Relaxed structures from a DFT study of these cases:
- an O vacancy with added Cl near the interface of amorphous SiO2 on amorphous InGaZnO4
- an O vacancy near the interface of amorphous SiO2 on amorphous InGaZnO4

They can include metastable forms and reference structures, such as a clean host or a free molecule. Learned potentials proposed many of the starting structures, and made any amorphous part.

A periodic cell (ClGa20In20O149Si35Zn20, net moment 1 μB), relaxed in r2SCAN:
245
Lattice="11 0 0 0 11 0 0 0 26.3236" pbc="T T T"
Si 9.344 10.034 0.123
O 7.657 9.926 0.203
O 6.808 1.858 0.345
O 4.717 3.715 0.339
O 9.811 0.506 0.437
Zn 8.904 2.129 0.548
O 1.534 7.459 0.547
Cl 1.962 2.893 0.623
Zn 0.458 5.732 0.585
Ga 6.327 0.147 0.724
In 5.372 5.688 0.845
O 2.298 10.685 0.803
O 9.57 6.026 0.902
O 6.647 7.364 1.113
O 9.99 8.979 1.206
In 8.598 7.478 1.929
Ga 0.809 8.589 2.007
O 8.989 3.199 2.155
O 0.879 4.794 2.335
In 1.916 0.973 2.352
O 6.014 10.765 2.48
O 4.378 5.415 2.694
Zn 4.605 9.358 2.766
Ga 10.571 3.588 2.941
O 2.629 8.411 2.883
Zn 2.698 4.354 2.986
O 0.721 10.21 3.147
O 5.966 2.812 3.16
O 10.81 7.43 3.162
O 0.375 1.983 3.33
Zn 7.826 2.421 3.448
O 3.501 10.892 3.45
O 3.042 2.533 3.565
O 8.078 8.49 3.704
Ga 5.607 4.497 3.802
Zn 3.632 6.983 3.805
Zn 7.368 10.257 3.86
O 7.051 5.618 3.981
In 5.045 1.189 4.072
O 8.533 0.781 4.242
Zn 0.558 5.917 4.162
Ga 2.203 9.78 4.208
O 5.08 8.194 4.312
O 10.248 4.424 4.613
O 2.441 5.665 4.62
In 10.605 0.58 4.698
Zn 6.79 7.369 4.929
In 9.847 8.213 4.853
Ga 2.551 2.142 5.319
O 6.158 10.844 5.311
O 1.709 0.515 5.444
O 4.782 4.539 5.465
In 8.315 4.88 5.517
O 7.233 3.075 5.592
O 2.618 8.946 5.753
O 10.608 9.802 5.83
O 4.263 1.844 5.985
O 0.219 6.926 6.046
O 8.612 6.915 5.953
Zn 5.02 9.288 6.027
Ga 3.143 4.945 6.263
In 7.896 1.191 6.386
O 10.077 1.789 6.371
O 1.85 3.505 6.389
Zn 10.837 3.578 6.417
Ga 1.774 7.62 6.691
Ga 5.62 3.466 6.774
O 6.223 7.905 6.961
O 2.945 6.388 7.346
In 1.988 10.499 7.317
O 9.454 4.724 7.367
Ga 9.971 6.589 7.498
O 8.162 10.465 7.506
O 6.638 4.877 7.647
O 4.213 10.11 7.618
Ga 4.514 0.923 7.75
O 6.133 1.793 7.668
Zn 10.028 9.833 7.708
O 4.008 3.925 7.928
Ga 7.524 8.788 7.925
O 2.747 1.264 8.246
O 9.237 8.099 8.319
O 1.546 8.626 8.266
Zn 10.339 1.635 8.43
Zn 5.707 6.564 8.397
O 8.481 2.19 8.511
Ga 2.384 3.043 8.466
O 0.319 10.985 8.534
Ga 7.959 3.994 8.665
O 0.375 6.144 8.749
O 0.541 3.224 8.796
In 2.292 6.906 9.436
Ga 6.827 1.436 9.454
O 4.341 7.58 9.471
O 6.837 9.046 9.633
O 5.029 0.672 9.732
Ga 10.768 4.678 9.658
In 4.756 9.56 9.796
Zn 4.83 4.073 9.875
O 6.614 3.279 9.959
O 8.941 4.895 9.973
Zn 0.911 9.637 10.053
O 3.124 3.022 10.265
O 6.283 6.084 10.434
O 3.477 5.531 10.61
O 2.834 10.095 10.772
O 7.66 0.669 10.903
In 8.351 9.601 10.94
O 10.3 10.31 10.909
In 3.126 1.108 10.984
O 1.388 7.978 11.101
O 0.539 4.978 11.318
Ga 7.922 5.841 11.252
Ga 4.78 6.704 11.333
O 9.751 2.498 11.43
Zn 2.348 4.239 11.554
O 8.95 7.309 11.679
Ga 10.562 0.886 11.859
In 7.727 2.644 11.85
O 1.261 1.598 11.978
O 4.773 8.488 12.025
O 5.693 2.508 12.371
In 0.132 6.908 12.358
Zn 10.567 3.828 12.589
O 7.59 4.636 12.61
In 2.695 8.925 12.738
O 7.586 9.474 12.879
O 3.59 1.096 13.067
O 4.572 5.715 13.083
O 2.187 6.866 13.401
O 9.924 0.062 13.456
Si 5.092 1.524 13.548
O 2.455 4.168 13.484
Ga 5.765 9.187 13.521
O 10.198 5.492 13.607
Zn 8.515 7.888 13.576
O 5.925 0.129 13.66
O 10.412 8.39 13.719
Zn 7.905 0.204 13.785
O 1.372 10.165 13.767
In 5.941 4.206 13.916
Si 3.119 5.627 13.9
In 1.894 2.025 14.002
O 8.212 2.111 14.039
O 10.857 2.703 14.137
Si 10.842 9.886 14.168
O 6.616 7.713 14.386
O 4.084 9.214 14.493
O 5.074 2.515 14.8
Si 9.475 2.563 14.982
Si 9.763 5.463 15.163
O 8.653 6.651 15.397
O 3.45 5.671 15.483
O 9.112 4.042 15.554
O 6.371 5.27 15.562
Si 6.998 6.711 15.616
O 10.402 10.03 15.741
O 2.072 2.009 15.987
O 0.079 5.736 16.045
Si 4.065 9.685 16.061
O 9.75 1.565 16.219
O 5.397 10.576 16.27
O 7.916 10.788 16.414
O 2.757 10.514 16.49
Si 9.521 0.027 16.653
Si 3.606 5.138 17.007
O 6.67 7.405 17.035
Si 2.473 0.99 17.139
O 4.376 3.743 17.05
O 4.227 8.438 17.059
Si 6.534 0.194 17.21
O 6.32 1.792 17.355
O 2.099 5.006 17.61
Si 0.6 5.603 17.556
Si 4.969 2.529 17.904
Si 5.276 7.506 17.857
O 3.801 1.412 17.988
O 4.478 6.113 17.974
O 1.292 0.885 18.242
O 0.59 7.116 18.154
O 9.9 10.811 18.2
O 10.586 4.659 18.402
O 6.54 10.549 18.696
Si 10.916 0.758 19.048
O 10.125 2.16 19.219
O 5.744 8.107 19.296
O 5.375 3.101 19.373
O 2.619 8.272 19.479
Si 1.192 7.511 19.587
Si 10.362 3.682 19.667
Si 5.923 9.63 19.867
O 4.408 10.051 20.288
O 3.155 4.05 20.415
O 1.438 6.139 20.386
O 0.195 8.483 20.413
O 0.215 0.119 20.498
O 0.673 3.656 20.601
Si 4.74 3.879 20.62
O 9.121 4.224 20.578
O 5.31 5.392 20.791
Si 3.357 8.929 20.771
Si 1.809 4.704 20.987
O 6.793 9.742 21.214
Si 0.618 9.783 21.302
O 4.064 7.722 21.614
O 2.206 9.673 21.633
O 5.002 3.031 21.972
Si 5.055 6.489 21.953
Si 8.819 4.006 22.15
O 7.594 2.989 22.336
O 6.519 7.036 22.308
O 1.905 4.956 22.578
O 10.879 9.787 22.721
Si 6.805 10.337 22.742
O 6.114 0.804 22.754
O 8.953 8.019 22.837
Si 6.183 2.402 22.876
O 10.163 3.488 22.87
O 8.489 5.4 22.959
O 8.383 10.586 23.084
O 4.409 5.69 23.233
Si 7.851 6.898 23.172
Si 9.479 9.453 23.416
Si 2.962 5.173 23.762
O 6.146 9.347 23.813
O 0.816 2.316 24.426
O 5.959 2.852 24.407
Si 10.606 3.422 24.424
O 3.097 3.669 24.413
O 2.413 6.337 24.755
O 7.56 6.898 24.774
O 3.083 0.925 24.931
Si 2.336 2.357 24.94
O 9.729 9.388 25.004
O 10.981 4.866 25.105
O 2.809 9.11 25.137
O 9.231 3.088 25.234
In 8.759 5.241 25.54
In 6.212 8.427 25.638
Si 2.755 7.585 25.755
Si 3.247 10.531 25.849
Si 6.068 3.181 25.985
O 4.303 7.303 26.231
O 4.849 10.338 26.238
O 7.002 4.498 26.281

A periodic cell (ClGa20In20O149Si35Zn20, charge +1), relaxed in r2SCAN:
245
Lattice="11 0 0 0 11 0 0 0 26.3236" pbc="T T T"
O 6.47 4.386 0.05
Si 9.371 10.021 0.126
O 7.688 9.924 0.2
O 6.897 1.796 0.337
O 9.888 0.465 0.485
Zn 8.964 2.066 0.554
O 1.476 7.508 0.569
Ga 6.327 0.113 0.732
Zn 0.298 5.822 0.652
Cl 1.94 3.069 0.871
In 5.353 5.907 0.925
O 2.497 10.753 0.913
O 9.345 5.942 0.986
O 6.612 7.514 1.12
O 9.98 8.954 1.224
In 8.556 7.535 1.938
Ga 0.775 8.607 2.04
O 8.931 3.167 2.159
In 1.899 1.029 2.374
O 0.728 4.892 2.427
O 5.935 10.751 2.477
O 4.308 5.357 2.626
Zn 4.479 9.402 2.754
O 2.578 8.435 2.92
Ga 10.481 3.608 2.975
Zn 2.568 4.347 2.996
O 5.891 2.8 3.123
O 0.685 10.253 3.142
O 10.75 7.465 3.192
O 0.343 2.027 3.383
Zn 7.752 2.406 3.429
O 3.444 10.917 3.546
O 3.012 2.561 3.646
O 8.01 8.505 3.719
Ga 5.528 4.472 3.793
Zn 3.555 6.997 3.845
Zn 7.283 10.262 3.864
O 6.954 5.613 3.975
In 4.984 1.208 4.098
O 8.467 0.776 4.242
Zn 0.47 5.93 4.202
O 5.016 8.193 4.298
Ga 2.123 9.819 4.254
O 2.388 5.669 4.618
In 10.544 0.596 4.694
O 10.139 4.425 4.651
Zn 6.718 7.369 4.93
In 9.767 8.219 4.875
O 6.089 10.85 5.317
Ga 2.494 2.137 5.369
O 1.641 0.517 5.491
O 4.716 4.54 5.456
In 8.209 4.878 5.54
O 7.145 3.06 5.564
O 2.558 8.941 5.768
O 10.56 9.807 5.809
O 8.532 6.909 5.941
O 4.218 1.858 6.022
Zn 4.955 9.291 6.026
O 0.152 6.928 6.052
Ga 3.085 4.946 6.269
In 7.844 1.202 6.394
O 10.012 1.785 6.376
O 1.783 3.518 6.406
Zn 10.764 3.576 6.427
Ga 1.704 7.622 6.704
Ga 5.542 3.455 6.774
O 6.169 7.917 6.965
O 2.885 6.395 7.341
O 9.385 4.728 7.366
In 1.95 10.494 7.352
Ga 9.916 6.575 7.508
O 8.125 10.45 7.456
O 6.59 4.874 7.614
O 4.161 10.112 7.625
O 6.088 1.793 7.677
Zn 9.988 9.835 7.697
Ga 4.468 0.921 7.777
O 3.95 3.936 7.924
Ga 7.475 8.797 7.931
O 2.695 1.273 8.251
O 9.19 8.099 8.291
O 1.476 8.625 8.273
Zn 10.281 1.634 8.448
Zn 5.666 6.567 8.399
O 8.428 2.201 8.505
Ga 2.326 3.05 8.473
O 0.263 10.986 8.535
Ga 7.901 4.004 8.672
O 0.334 6.133 8.737
O 0.483 3.225 8.798
In 2.247 6.913 9.439
Ga 6.769 1.461 9.466
O 4.296 7.589 9.457
O 6.81 9.077 9.639
O 4.978 0.677 9.737
Ga 10.72 4.68 9.669
In 4.723 9.562 9.823
Zn 4.777 4.071 9.891
O 6.562 3.301 9.952
O 8.896 4.918 9.959
Zn 0.851 9.646 10.076
O 3.073 3.028 10.26
O 6.253 6.107 10.412
O 3.439 5.535 10.595
O 2.786 10.103 10.758
O 7.615 0.687 10.889
O 10.253 10.344 10.917
In 3.066 1.115 10.992
In 8.305 9.638 10.981
O 1.347 7.984 11.091
O 0.501 4.994 11.315
Ga 7.886 5.855 11.253
Ga 4.749 6.708 11.325
O 9.714 2.517 11.427
Zn 2.305 4.246 11.555
O 8.915 7.324 11.679
Ga 10.525 0.911 11.891
In 7.697 2.629 11.881
O 1.222 1.628 11.986
O 4.752 8.507 11.994
O 5.651 2.517 12.343
In 0.106 6.922 12.369
Zn 10.528 3.85 12.597
O 7.56 4.638 12.595
In 2.673 8.939 12.737
O 7.576 9.499 12.921
O 3.55 1.1 13.057
O 4.547 5.722 13.051
O 2.17 6.88 13.378
O 9.888 0.076 13.474
Si 5.057 1.529 13.522
O 2.429 4.182 13.477
Ga 5.744 9.195 13.511
O 5.899 0.144 13.636
O 10.195 5.511 13.626
Zn 8.498 7.894 13.583
O 10.396 8.41 13.719
O 1.349 10.19 13.732
Zn 7.871 0.198 13.941
In 5.909 4.211 13.908
Si 3.099 5.641 13.883
In 1.872 2.044 14.024
O 8.186 2.128 14.055
O 10.83 2.718 14.129
Si 10.829 9.906 14.166
O 6.567 7.682 14.33
O 4.059 9.231 14.461
O 5.033 2.521 14.771
Si 9.454 2.592 14.99
Si 9.749 5.491 15.182
O 8.627 6.678 15.373
O 6.367 5.26 15.545
O 3.448 5.689 15.456
O 9.093 4.069 15.559
Si 6.967 6.713 15.582
O 10.437 10.06 15.747
O 2.026 2.027 16.009
Si 4.048 9.694 16.037
O 0.042 5.765 16.09
O 9.752 1.601 16.226
O 5.414 10.539 16.234
O 7.933 10.816 16.305
O 2.765 10.553 16.465
Si 9.537 0.057 16.64
O 4.4 3.751 16.991
Si 3.606 5.13 16.974
O 6.629 7.427 16.982
O 4.179 8.431 17.012
Si 6.552 0.195 17.147
Si 2.463 1.01 17.154
O 6.319 1.786 17.279
O 2.103 4.94 17.56
Si 0.619 5.575 17.58
Si 5.24 7.516 17.815
Si 4.991 2.546 17.86
O 4.454 6.118 17.944
O 3.805 1.447 17.977
O 0.682 7.072 18.203
O 9.864 10.843 18.193
O 1.293 0.853 18.266
O 10.623 4.631 18.443
O 6.628 10.55 18.625
Si 10.914 0.727 19.079
O 5.739 8.136 19.229
O 10.169 2.147 19.31
O 5.463 3.153 19.293
O 2.709 8.311 19.462
Si 1.344 7.449 19.616
Si 10.457 3.671 19.731
Si 5.975 9.65 19.792
O 4.479 10.144 20.207
O 1.731 6.072 20.351
O 0.179 0 20.492
O 3.282 3.869 20.537
O 0.326 8.35 20.494
O 0.799 3.631 20.609
Si 4.885 3.9 20.589
O 9.3 4.264 20.72
O 5.278 5.473 20.705
Si 3.443 9.02 20.73
Si 1.963 4.634 21.024
O 6.863 9.7 21.13
Si 0.682 9.711 21.318
O 4.224 7.866 21.574
O 2.284 9.734 21.6
O 5.386 3.115 21.905
Si 5.137 6.572 21.884
O 6.662 6.968 22.227
Si 9.044 3.931 22.28
O 7.965 2.743 22.355
O 2.01 4.932 22.61
O 6.235 0.751 22.696
O 10.962 9.658 22.747
Si 6.89 10.265 22.662
Si 6.468 2.335 22.796
O 10.412 3.555 23.035
O 9.043 7.852 22.987
O 8.465 10.445 23.03
O 8.465 5.235 23.13
O 4.47 5.865 23.194
Si 7.877 6.774 23.234
Si 9.559 9.335 23.435
O 6.19 9.277 23.713
Si 3.041 5.349 23.763
O 6.283 2.841 24.319
Si 10.875 3.587 24.597
O 3.357 4.02 24.633
O 2.388 6.553 24.64
O 1.222 2.691 24.699
O 7.433 6.778 24.819
O 3.026 0.95 24.923
O 9.78 9.368 25.03
O 10.957 5.098 25.21
O 2.763 9.207 25.186
Si 2.854 2.572 25.252
O 9.429 3.158 25.37
In 8.551 5.088 25.632
In 6.19 8.483 25.569
Si 2.681 7.683 25.756
Si 3.285 10.623 25.843
Si 5.925 2.891 25.88
O 4.915 10.324 26.145
O 4.397 2.534 26.204
O 4.229 7.367 26.269

A periodic cell (ClGa20In20O149Si35Zn20, charge +1), relaxed in r2SCAN:
245
Lattice="11 0 0 0 11 0 0 0 26.3236" pbc="T T T"
Si 9.356 10.043 0.124
O 7.668 9.918 0.217
O 6.811 1.855 0.36
O 4.729 3.718 0.351
O 9.813 0.511 0.472
Zn 8.906 2.135 0.548
Cl 1.978 2.889 0.634
Zn 0.456 5.731 0.58
O 1.544 7.454 0.556
Ga 6.335 0.141 0.723
In 5.382 5.687 0.833
O 2.301 10.668 0.812
O 9.564 6.027 0.896
O 6.643 7.371 1.117
O 10.008 8.98 1.2
In 8.599 7.498 1.893
Ga 0.826 8.592 1.995
O 8.994 3.194 2.168
In 1.917 0.973 2.344
O 0.882 4.791 2.338
O 6.016 10.756 2.482
O 4.392 5.412 2.691
Zn 4.598 9.36 2.759
Ga 10.579 3.584 2.943
O 2.659 8.415 2.881
Zn 2.708 4.35 2.971
O 0.732 10.204 3.144
O 5.972 2.799 3.166
O 10.836 7.431 3.155
O 0.384 1.979 3.337
Zn 7.832 2.415 3.452
O 3.503 10.898 3.451
O 3.046 2.532 3.564
O 8.091 8.488 3.684
Ga 5.61 4.486 3.798
Zn 3.646 6.979 3.807
Zn 7.372 10.25 3.856
O 7.052 5.605 3.983
In 5.049 1.181 4.071
O 8.536 0.773 4.244
Zn 0.57 5.911 4.151
Ga 2.209 9.782 4.207
O 5.094 8.193 4.312
O 10.254 4.423 4.613
O 2.453 5.664 4.614
In 10.61 0.577 4.696
In 9.857 8.201 4.833
Zn 6.802 7.363 4.919
Ga 2.555 2.132 5.315
O 6.163 10.837 5.305
O 1.712 0.505 5.445
O 4.785 4.529 5.46
In 8.319 4.875 5.514
O 7.242 3.069 5.585
O 2.616 8.938 5.747
O 10.591 9.797 5.81
O 8.614 6.912 5.925
O 4.268 1.835 5.978
O 0.222 6.924 6.034
Zn 5.032 9.283 6.028
Ga 3.149 4.937 6.259
In 7.907 1.194 6.39
O 10.084 1.786 6.366
O 1.854 3.501 6.375
Zn 10.844 3.575 6.422
Ga 1.776 7.612 6.685
Ga 5.623 3.464 6.773
O 6.236 7.904 6.963
O 2.947 6.382 7.338
In 2.001 10.489 7.318
O 9.457 4.727 7.353
Ga 9.98 6.584 7.488
O 8.17 10.461 7.491
O 6.644 4.877 7.633
O 4.217 10.106 7.609
Ga 4.518 0.918 7.748
O 6.136 1.792 7.659
Zn 10.037 9.827 7.697
O 4.009 3.92 7.918
Ga 7.531 8.792 7.931
O 2.748 1.263 8.227
O 9.244 8.094 8.293
O 1.54 8.621 8.254
Zn 10.34 1.63 8.433
Zn 5.718 6.567 8.404
O 8.484 2.193 8.496
Ga 2.386 3.038 8.46
O 0.323 10.981 8.518
Ga 7.956 3.995 8.666
O 0.386 6.137 8.731
O 0.542 3.228 8.775
In 2.294 6.912 9.431
Ga 6.823 1.442 9.451
O 4.341 7.585 9.46
O 6.849 9.051 9.636
O 5.027 0.67 9.72
Ga 10.77 4.68 9.652
In 4.764 9.559 9.811
O 6.614 3.282 9.948
Zn 4.83 4.068 9.882
O 8.943 4.912 9.953
Zn 0.906 9.643 10.059
O 3.121 3.02 10.254
O 6.281 6.085 10.42
O 3.479 5.53 10.593
O 2.832 10.098 10.759
O 7.655 0.67 10.888
O 10.292 10.328 10.891
In 3.119 1.109 10.988
In 8.348 9.612 10.969
O 1.387 7.979 11.088
Ga 7.922 5.842 11.247
O 0.54 4.982 11.307
Ga 4.781 6.7 11.333
O 9.745 2.505 11.414
Zn 2.348 4.24 11.547
O 8.942 7.317 11.671
Ga 10.556 0.896 11.864
In 7.724 2.626 11.864
O 1.256 1.607 11.967
O 4.776 8.493 12.01
O 5.683 2.506 12.351
In 0.137 6.912 12.358
Zn 10.559 3.836 12.581
O 7.588 4.631 12.593
In 2.698 8.929 12.743
O 7.592 9.479 12.904
O 3.583 1.096 13.06
O 4.573 5.714 13.066
O 9.914 0.062 13.447
O 2.192 6.868 13.385
Si 5.089 1.525 13.535
O 2.454 4.171 13.471
Ga 5.764 9.186 13.523
O 5.921 0.131 13.646
O 10.2 5.498 13.6
Zn 8.517 7.88 13.581
O 10.415 8.395 13.706
O 1.367 10.174 13.744
Zn 7.897 0.194 13.868
In 5.944 4.207 13.915
Si 3.121 5.627 13.892
In 1.891 2.031 14.001
O 8.208 2.112 14.037
O 10.851 2.703 14.118
Si 10.84 9.891 14.158
O 6.599 7.696 14.366
O 4.081 9.214 14.483
O 5.074 2.518 14.785
Si 9.475 2.571 14.976
Si 9.764 5.472 15.159
O 8.648 6.659 15.379
O 9.113 4.049 15.543
O 3.457 5.667 15.471
O 6.377 5.263 15.559
Si 6.991 6.711 15.607
O 10.403 10.035 15.731
O 2.069 2.017 15.982
O 0.074 5.747 16.044
Si 4.061 9.687 16.056
O 9.757 1.572 16.209
O 5.402 10.57 16.255
O 7.916 10.803 16.377
O 2.756 10.522 16.472
Si 9.524 0.034 16.644
O 4.378 3.741 17.044
Si 3.607 5.135 17
O 6.663 7.413 17.02
Si 2.468 0.995 17.133
O 4.221 8.441 17.053
Si 6.535 0.194 17.198
O 6.315 1.788 17.348
O 2.098 5.004 17.595
Si 0.6 5.606 17.556
Si 4.966 2.528 17.903
Si 5.271 7.509 17.85
O 3.796 1.412 17.983
O 4.477 6.114 17.963
O 1.281 0.883 18.227
O 0.6 7.117 18.156
O 9.886 10.819 18.193
O 10.586 4.664 18.402
O 6.556 10.538 18.678
Si 10.909 0.762 19.043
O 10.122 2.166 19.218
O 5.747 8.106 19.288
O 5.375 3.099 19.372
O 2.63 8.271 19.48
Si 1.202 7.511 19.59
Si 10.363 3.687 19.669
Si 5.932 9.63 19.856
O 4.418 10.057 20.275
O 3.157 4.045 20.416
O 1.448 6.139 20.391
O 0.205 8.483 20.415
O 0.212 0.119 20.489
O 0.673 3.657 20.603
Si 4.743 3.881 20.618
O 9.126 4.232 20.59
O 5.307 5.398 20.787
Si 3.367 8.938 20.767
Si 1.813 4.702 20.987
O 6.798 9.741 21.207
Si 0.625 9.788 21.295
O 4.077 7.737 21.618
O 2.216 9.686 21.625
Si 5.059 6.495 21.948
O 5.012 3.043 21.976
Si 8.831 4.01 22.16
O 6.53 7.029 22.309
O 7.603 2.999 22.357
O 1.911 4.946 22.582
O 6.12 0.807 22.745
O 10.889 9.793 22.717
Si 6.81 10.341 22.733
Si 6.189 2.405 22.876
O 10.176 3.49 22.88
O 8.962 8.022 22.853
O 8.505 5.402 22.991
O 8.386 10.59 23.081
O 4.413 5.698 23.235
Si 7.857 6.903 23.178
Si 9.489 9.464 23.412
Si 2.971 5.17 23.76
O 6.149 9.356 23.813
O 0.825 2.311 24.442
O 5.959 2.838 24.416
Si 10.617 3.418 24.431
O 3.109 3.667 24.421
O 2.419 6.325 24.766
O 7.557 6.905 24.782
O 3.093 0.92 24.948
Si 2.349 2.354 24.941
O 9.742 9.414 25.003
O 10.988 4.862 25.119
O 2.816 9.102 25.143
O 9.239 3.086 25.24
In 8.763 5.24 25.521
In 6.213 8.429 25.626
Si 2.762 7.577 25.756
Si 3.252 10.521 25.855
Si 6.075 3.177 25.988
O 4.311 7.301 26.236
O 7.012 4.494 26.283
O 4.853 10.323 26.257

A periodic cell (ClGa20In20O149Si35Zn20, charge +1), relaxed in r2SCAN:
245
Lattice="11 0 0 0 11 0 0 0 26.3236" pbc="T T T"
O 4.709 10.243 0.048
Si 9.308 9.997 0.133
O 7.644 9.998 0.167
O 6.73 1.833 0.299
O 4.699 3.778 0.304
O 9.85 0.487 0.577
Zn 8.742 2.148 0.578
Zn 0.463 5.64 0.583
O 1.579 7.325 0.557
Ga 6.223 0.132 0.708
O 1.996 10.37 0.678
Cl 2.213 2.545 0.779
In 5.428 5.684 0.891
O 9.574 5.987 0.91
O 6.686 7.379 1.128
O 9.974 8.946 1.181
In 0.7 0.62 1.652
In 8.63 7.434 1.97
Ga 0.901 8.447 2.012
O 8.981 3.162 2.179
O 0.897 4.729 2.303
O 6.088 10.813 2.478
O 4.404 5.468 2.71
Zn 4.677 9.426 2.832
Ga 10.575 3.576 2.942
O 2.611 8.43 2.893
Zn 2.712 4.38 2.968
O 6.008 2.868 3.144
O 10.786 7.358 3.133
O 0.583 10.1 3.141
O 0.325 1.909 3.218
O 3.569 10.907 3.387
Zn 7.828 2.446 3.537
O 3.217 2.734 3.717
O 8.113 8.533 3.698
Ga 5.601 4.525 3.827
Zn 3.635 7.037 3.816
Zn 7.388 10.303 3.878
In 4.966 1.283 4.007
O 7.077 5.636 3.976
Ga 2.211 9.962 4.107
Zn 0.559 5.893 4.197
O 8.575 0.802 4.28
O 5.114 8.209 4.32
O 10.267 4.397 4.614
O 2.445 5.716 4.617
In 10.631 0.65 4.787
In 9.9 8.264 4.821
Zn 6.827 7.393 4.936
Ga 2.585 2.205 5.316
O 6.151 10.925 5.278
O 1.718 0.586 5.417
O 4.831 4.635 5.505
In 8.324 4.907 5.534
O 7.253 3.098 5.589
O 2.572 9.051 5.669
O 10.601 9.844 5.848
O 8.656 6.947 5.912
O 4.291 1.887 6.03
O 0.247 6.971 6.022
Zn 5.049 9.356 5.998
Ga 3.159 4.988 6.251
In 7.884 1.214 6.407
O 10.08 1.846 6.413
O 1.866 3.553 6.418
Zn 10.864 3.62 6.492
Ga 1.816 7.689 6.625
Ga 5.607 3.482 6.783
O 6.248 7.936 6.946
O 2.969 6.454 7.306
In 2.002 10.533 7.285
O 9.469 4.771 7.36
Ga 10.004 6.628 7.478
O 8.171 10.485 7.505
O 6.66 4.895 7.64
O 4.224 10.13 7.596
Ga 4.527 0.944 7.749
O 6.152 1.819 7.688
Zn 10.04 9.856 7.73
O 4.019 3.972 7.939
Ga 7.536 8.811 7.93
O 2.754 1.286 8.247
O 1.556 8.659 8.223
O 9.25 8.119 8.303
Zn 5.714 6.584 8.38
O 0.339 0.016 8.519
Zn 10.342 1.655 8.475
O 8.491 2.216 8.527
Ga 2.397 3.07 8.459
Ga 7.953 4.012 8.684
O 0.394 6.162 8.727
O 0.546 3.258 8.788
In 2.3 6.948 9.397
O 4.354 7.602 9.448
Ga 6.827 1.458 9.474
O 6.849 9.06 9.634
O 5.033 0.682 9.726
Ga 10.769 4.713 9.654
In 4.765 9.576 9.796
Zn 4.836 4.101 9.886
O 6.616 3.3 9.968
O 8.944 4.929 9.964
Zn 0.921 9.664 10.044
O 3.13 3.045 10.26
O 6.272 6.088 10.423
O 3.461 5.565 10.587
O 2.838 10.11 10.752
O 7.661 0.679 10.909
O 10.293 10.337 10.872
In 3.119 1.125 10.968
In 8.353 9.61 10.963
O 1.386 7.995 11.076
O 0.534 4.997 11.313
Ga 7.913 5.855 11.252
Ga 4.772 6.716 11.327
O 9.75 2.518 11.419
Zn 2.347 4.266 11.54
O 8.939 7.327 11.67
Ga 10.555 0.901 11.851
In 7.732 2.651 11.87
O 1.256 1.609 11.957
O 4.769 8.501 12.012
O 5.693 2.508 12.36
In 0.138 6.92 12.351
Zn 10.571 3.841 12.591
O 7.583 4.649 12.606
In 2.695 8.939 12.732
O 7.583 9.477 12.893
O 3.585 1.098 13.045
O 4.562 5.718 13.064
O 9.912 0.062 13.431
O 2.185 6.878 13.384
Si 5.085 1.525 13.535
O 2.442 4.179 13.467
Ga 5.757 9.186 13.527
O 10.204 5.505 13.607
Zn 8.515 7.885 13.582
O 5.914 0.129 13.658
O 10.412 8.398 13.699
O 1.365 10.181 13.741
Zn 7.893 0.203 13.807
In 5.929 4.211 13.914
Si 3.111 5.634 13.89
In 1.892 2.029 13.987
O 8.206 2.11 14.036
O 10.85 2.695 14.126
Si 10.838 9.895 14.149
O 6.603 7.7 14.367
O 4.075 9.204 14.492
O 5.059 2.518 14.784
Si 9.471 2.562 14.98
Si 9.759 5.466 15.162
O 8.645 6.655 15.388
O 9.107 4.042 15.542
O 3.445 5.67 15.471
O 6.367 5.266 15.559
Si 6.988 6.711 15.609
O 10.397 10.034 15.719
O 2.079 2.014 15.967
O 0.064 5.73 16.061
Si 4.053 9.673 16.064
O 9.737 1.559 16.216
O 5.399 10.544 16.272
O 7.913 10.767 16.424
O 2.75 10.516 16.477
Si 9.518 0.017 16.649
O 4.379 3.734 17.025
Si 3.605 5.126 16.994
O 6.65 7.416 17.02
Si 2.47 0.996 17.122
O 4.198 8.429 17.071
Si 6.528 0.171 17.217
O 6.319 1.77 17.338
O 2.101 4.986 17.599
Si 0.595 5.567 17.566
Si 4.972 2.52 17.879
Si 5.261 7.497 17.853
O 3.799 1.409 17.975
O 4.478 6.096 17.964
O 1.282 0.908 18.218
O 0.578 7.064 18.198
O 9.912 10.785 18.19
O 10.601 4.601 18.41
O 6.513 10.539 18.713
Si 10.921 0.737 19.039
O 10.098 2.117 19.244
O 5.389 3.1 19.344
O 5.737 8.085 19.296
O 2.617 8.17 19.537
Si 1.168 7.448 19.637
Si 10.38 3.634 19.682
Si 5.897 9.606 19.874
O 4.378 9.998 20.304
O 3.175 4.08 20.378
O 0.18 8.452 20.434
O 0.261 0.088 20.476
O 1.36 6.086 20.472
O 0.704 3.567 20.599
Si 4.755 3.873 20.589
O 9.172 4.21 20.624
O 5.351 5.371 20.801
Si 3.354 8.86 20.811
Si 1.811 4.643 20.999
O 6.75 9.714 21.24
Si 0.625 9.756 21.298
O 4.078 7.671 21.672
O 2.201 9.608 21.668
O 4.999 3.006 21.936
Si 5.066 6.43 21.988
Si 8.852 3.971 22.184
O 7.597 2.987 22.347
O 6.525 6.987 22.375
O 1.93 4.814 22.601
O 10.864 9.806 22.707
O 6.097 0.803 22.778
Si 6.771 10.329 22.756
Si 6.174 2.403 22.859
O 10.175 3.403 22.921
O 8.96 8.01 22.889
O 8.542 5.371 23.019
O 8.353 10.578 23.079
O 4.42 5.581 23.245
Si 7.875 6.868 23.207
Si 9.472 9.472 23.403
Si 2.993 5.017 23.779
O 6.117 9.367 23.864
O 5.937 2.892 24.381
O 3.081 3.504 24.438
Si 10.584 3.33 24.482
O 0.769 2.209 24.608
O 2.441 6.148 24.808
O 7.579 6.88 24.81
O 3 0.747 24.938
Si 2.325 2.217 25.014
O 9.756 9.496 24.996
O 10.956 4.779 25.148
O 2.832 8.931 25.07
O 9.195 3.001 25.264
In 8.766 5.209 25.543
In 6.201 8.386 25.642
Si 2.788 7.434 25.745
Si 3.127 10.351 25.845
Si 6.033 3.198 25.958
O 4.349 7.22 26.211
O 7.028 4.455 26.317
